Relaxed structures from a DFT study of SiH3(NMe2) adsorbed on fluorinated monoclinic HfO2(001), with 7.6 bridging F per nm²

They can include metastable forms and reference structures, such as a clean host or a free molecule. Learned potentials proposed many of the starting structures, and made any amorphous part.

A slab (C2F16H9Hf32NO56Si), relaxed in r2SCAN+rVV10 with the first 28 atoms held:
117
Lattice="10.179 0 0 0 10.3684 0 0 0 31" pbc="T T F"
F 4.031 1.17 5
F 9.121 1.17 5
F 4.032 6.354 5
F 9.121 6.354 5
O 4.256 3.743 5.235
O 9.346 3.743 5.235
O 4.256 8.927 5.235
O 9.346 8.927 5.235
F 1.398 0.967 5.609
F 6.487 0.967 5.609
F 1.398 6.151 5.609
F 6.488 6.151 5.609
Hf 3.034 4.912 6.149
Hf 8.123 4.912 6.149
Hf 3.034 10.096 6.149
Hf 8.123 10.096 6.149
Hf 0.001 2.387 6.374
Hf 5.09 2.387 6.374
Hf 0.001 7.572 6.374
Hf 5.09 7.572 6.374
O 1.676 3.53 6.748
O 6.765 3.53 6.748
O 1.676 8.714 6.748
O 6.765 8.714 6.748
O 3.606 1.24 7.465
O 8.695 1.24 7.466
O 3.606 6.424 7.466
O 8.695 6.424 7.465
O 4.037 3.887 7.774
O 9.128 3.89 7.777
O 4.038 9.072 7.763
O 9.128 9.072 7.763
O 0.853 1.601 8.261
O 5.942 1.599 8.258
O 0.849 6.782 8.274
O 5.945 6.777 8.262
Hf 2.454 2.783 8.673
Hf 7.547 2.776 8.666
Hf 2.462 7.958 8.659
Hf 7.553 7.953 8.659
Hf 4.698 0.231 9.106
Hf 9.796 0.226 9.102
Hf 4.718 5.403 9.114
Hf 9.81 5.403 9.132
O 1.262 9.398 9.443
O 6.351 9.396 9.438
O 1.28 4.222 9.473
O 6.372 4.222 9.459
O 8.226 1.319 10.045
O 3.132 1.33 10.056
O 3.144 6.501 10.051
O 8.225 6.506 10.079
O 3.6 9.027 10.324
O 8.699 9.021 10.324
O 8.712 3.844 10.36
O 3.631 3.854 10.359
O 0.397 0.957 10.939
O 5.482 0.956 10.932
O 0.38 6.115 10.99
O 5.49 6.126 10.957
Hf 7.136 10.147 11.247
Hf 7.149 4.944 11.311
Hf 2.084 4.954 11.344
Hf 2.043 10.127 11.275
Hf 4.295 2.417 11.742
Hf 9.416 2.411 11.736
Hf 4.235 7.547 11.711
Hf 9.358 7.575 11.732
O 0.864 3.546 12.133
O 5.977 3.506 12.107
O 0.776 8.762 12.118
O 5.871 8.764 12.112
O 2.719 1.283 12.634
O 7.837 1.282 12.616
O 2.645 6.525 12.618
O 7.764 6.477 12.714
O 3.141 9.125 12.892
O 8.209 9.126 12.872
O 3.218 3.933 12.974
O 8.306 3.951 12.962
O 5.103 1.577 13.621
O 5 6.858 13.592
O 0.001 1.642 13.657
O 10.072 6.876 13.7
Hf 6.66 7.981 13.884
Hf 6.783 2.694 13.981
Hf 1.733 2.761 14.002
Hf 1.662 7.932 13.977
Hf 3.719 0.237 14.236
Hf 8.843 0.228 14.215
Hf 8.869 5.409 14.345
Hf 3.792 5.49 14.556
F 5.407 4.035 14.719
F 0.314 4.191 14.712
F 0.301 9.408 14.779
F 5.391 9.399 14.766
O 7.597 1.322 15.17
O 2.515 1.39 15.182
O 7.246 6.449 15.207
O 2.302 6.552 15.176
F 7.869 8.995 15.307
F 7.836 3.886 15.396
F 2.771 9.108 15.359
F 2.707 3.935 15.463
H 4.724 6.001 16.115
H 9.54 7.877 16.478
N 9.129 5.808 16.729
Si 7.36 6.135 16.831
H 0.785 6.858 16.807
C 9.915 7.029 17.049
H 9.11 3.77 17.302
H 0.537 4.535 17.271
H 6.678 4.954 17.369
C 9.664 4.68 17.522
H 7.096 7.361 17.61
H 9.831 7.268 18.114
H 9.59 4.896 18.593

A slab (C2F16H9Hf32NO56Si), relaxed in r2SCAN+rVV10 with the first 28 atoms held:
117
Lattice="10.179 0 0 0 10.3684 0 0 0 31" pbc="T T F"
F 4.031 1.17 5
F 9.121 1.17 5
F 4.032 6.354 5
F 9.121 6.354 5
O 4.256 3.743 5.235
O 9.346 3.743 5.235
O 4.256 8.927 5.235
O 9.346 8.927 5.235
F 1.398 0.967 5.609
F 6.487 0.967 5.609
F 1.398 6.151 5.609
F 6.488 6.151 5.609
Hf 3.034 4.912 6.149
Hf 8.123 4.912 6.149
Hf 3.034 10.096 6.149
Hf 8.123 10.096 6.149
Hf 0.001 2.387 6.374
Hf 5.09 2.387 6.374
Hf 0.001 7.572 6.374
Hf 5.09 7.572 6.374
O 1.676 3.53 6.748
O 6.765 3.53 6.748
O 1.676 8.714 6.748
O 6.765 8.714 6.748
O 3.606 1.24 7.465
O 8.695 1.24 7.466
O 3.606 6.424 7.466
O 8.695 6.424 7.465
O 4.038 3.89 7.777
O 9.126 3.887 7.774
O 4.038 9.072 7.763
O 9.127 9.072 7.763
O 0.853 1.598 8.258
O 5.942 1.6 8.26
O 0.856 6.777 8.262
O 5.939 6.781 8.274
Hf 2.458 2.776 8.666
Hf 7.543 2.783 8.673
Hf 2.463 7.953 8.659
Hf 7.551 7.958 8.659
Hf 4.706 0.226 9.102
Hf 9.787 0.231 9.107
Hf 4.721 5.403 9.132
Hf 9.807 5.403 9.114
O 1.261 9.396 9.438
O 6.351 9.398 9.443
O 1.283 4.221 9.459
O 6.369 4.222 9.473
O 3.137 1.319 10.044
O 8.221 1.33 10.056
O 3.135 6.506 10.079
O 8.234 6.501 10.05
O 3.609 9.021 10.324
O 8.689 9.027 10.324
O 3.622 3.844 10.36
O 8.72 3.854 10.359
O 0.392 0.956 10.931
O 5.486 0.957 10.938
O 0.4 6.125 10.956
O 5.469 6.114 10.99
Hf 2.047 10.147 11.247
Hf 2.059 4.943 11.311
Hf 7.174 4.953 11.344
Hf 7.133 10.126 11.275
Hf 4.326 2.41 11.736
Hf 9.384 2.417 11.743
Hf 9.324 7.547 11.71
Hf 4.268 7.575 11.732
O 0.887 3.505 12.106
O 5.953 3.546 12.133
O 0.781 8.764 12.111
O 5.865 8.762 12.118
O 2.748 1.282 12.615
O 7.808 1.282 12.634
O 7.734 6.524 12.618
O 2.675 6.476 12.714
O 3.119 9.126 12.872
O 8.23 9.124 12.891
O 8.308 3.932 12.974
O 3.217 3.95 12.962
O 0.014 1.577 13.621
O 10.09 6.857 13.591
O 5.09 1.641 13.657
O 4.982 6.876 13.7
Hf 1.57 7.981 13.885
Hf 1.693 2.694 13.981
Hf 6.822 2.761 14.002
Hf 6.752 7.931 13.977
Hf 3.753 0.227 14.215
Hf 8.808 0.237 14.237
Hf 3.779 5.409 14.345
Hf 8.881 5.49 14.554
F 0.317 4.035 14.719
F 5.402 4.19 14.712
F 0.301 9.398 14.766
F 5.39 9.407 14.78
O 2.507 1.321 15.17
O 7.605 1.39 15.182
O 2.156 6.448 15.207
O 7.392 6.552 15.175
F 2.779 8.995 15.307
F 2.746 3.885 15.395
F 7.859 9.108 15.358
F 7.795 3.936 15.463
H 9.811 6.004 16.112
H 4.446 7.877 16.481
N 4.037 5.806 16.732
Si 2.267 6.133 16.832
H 5.87 6.857 16.81
C 4.821 7.028 17.051
H 4.021 3.769 17.303
H 5.624 4.538 17.278
H 1.584 4.952 17.367
C 4.571 4.68 17.525
H 2.004 7.359 17.611
H 4.737 7.267 18.116
H 4.493 4.894 18.597

A slab (C2F16H9Hf32NO56Si), relaxed in r2SCAN+rVV10 with the first 28 atoms held:
117
Lattice="10.179 0 0 0 10.3684 0 0 0 31" pbc="T T F"
F 4.031 1.17 5
F 9.121 1.17 5
F 4.032 6.354 5
F 9.121 6.354 5
O 4.256 3.743 5.235
O 9.346 3.743 5.235
O 4.256 8.927 5.235
O 9.346 8.927 5.235
F 1.398 0.967 5.609
F 6.487 0.967 5.609
F 1.398 6.151 5.609
F 6.488 6.151 5.609
Hf 3.034 4.912 6.149
Hf 8.123 4.912 6.149
Hf 3.034 10.096 6.149
Hf 8.123 10.096 6.149
Hf 0.001 2.387 6.374
Hf 5.09 2.387 6.374
Hf 0.001 7.572 6.374
Hf 5.09 7.572 6.374
O 1.676 3.53 6.748
O 6.765 3.53 6.748
O 1.676 8.714 6.748
O 6.765 8.714 6.748
O 3.606 1.24 7.465
O 8.695 1.24 7.466
O 3.606 6.424 7.466
O 8.695 6.424 7.465
O 4.04 3.89 7.771
O 9.126 3.89 7.773
O 4.038 9.074 7.768
O 9.124 9.072 7.771
O 0.853 1.596 8.261
O 5.943 1.595 8.266
O 0.853 6.78 8.263
O 5.942 6.782 8.266
Hf 2.46 2.773 8.663
Hf 7.546 2.781 8.67
Hf 2.462 7.954 8.661
Hf 7.549 7.958 8.667
Hf 4.705 0.226 9.113
Hf 9.793 0.227 9.109
Hf 4.719 5.406 9.119
Hf 9.796 5.413 9.117
O 1.271 4.221 9.448
O 1.265 9.395 9.447
O 6.369 4.226 9.459
O 6.343 9.381 9.47
O 3.143 1.325 10.049
O 8.227 1.326 10.051
O 3.145 6.508 10.052
O 8.223 6.512 10.063
O 3.622 3.849 10.341
O 3.612 9.026 10.341
O 8.697 9.029 10.349
O 8.713 3.855 10.35
O 0.4 0.952 10.939
O 5.485 0.946 10.956
O 0.387 6.135 10.961
O 5.486 6.131 10.978
Hf 2.052 4.951 11.281
Hf 7.167 4.961 11.323
Hf 2.037 10.118 11.277
Hf 7.137 10.12 11.295
Hf 4.314 2.413 11.723
Hf 9.392 2.406 11.722
Hf 4.287 7.585 11.729
Hf 9.344 7.571 11.755
O 5.958 3.542 12.116
O 0.842 3.558 12.12
O 0.799 8.749 12.132
O 5.886 8.761 12.182
O 2.72 1.292 12.62
O 7.817 1.281 12.623
O 2.71 6.476 12.631
O 7.805 6.448 12.678
O 3.176 3.949 12.916
O 3.145 9.126 12.91
O 8.215 9.116 12.928
O 8.311 3.903 12.951
O 0.006 1.639 13.632
O 5.042 1.701 13.656
O 10.148 6.845 13.662
O 5.002 6.896 13.701
Hf 1.709 2.734 13.989
Hf 6.783 2.746 14.002
Hf 1.668 7.951 14.003
Hf 6.636 8.021 14.099
Hf 8.848 0.246 14.224
Hf 3.711 0.275 14.228
Hf 3.696 5.441 14.277
Hf 8.951 5.375 14.326
F 5.407 4.235 14.706
F 5.467 9.626 14.718
F 0.371 4.128 14.771
F 0.367 9.433 14.764
O 7.465 6.459 15.112
O 7.581 1.348 15.156
O 2.467 1.373 15.184
O 2.374 6.535 15.155
F 2.819 3.923 15.394
F 7.823 3.91 15.393
F 2.863 9.1 15.378
F 8.015 9.073 15.37
H 9.241 5.872 16.262
H 5.133 5.872 16.361
H 4.055 7.307 16.559
N 6.139 7.707 16.622
Si 7.724 6.732 16.765
C 4.986 6.834 16.873
H 5.033 9.374 17.293
H 6.79 9.611 17.251
H 8.613 7.732 17.389
C 6.001 8.895 17.47
H 7.36 5.597 17.64
H 4.892 6.576 17.936
H 6.047 8.632 18.535
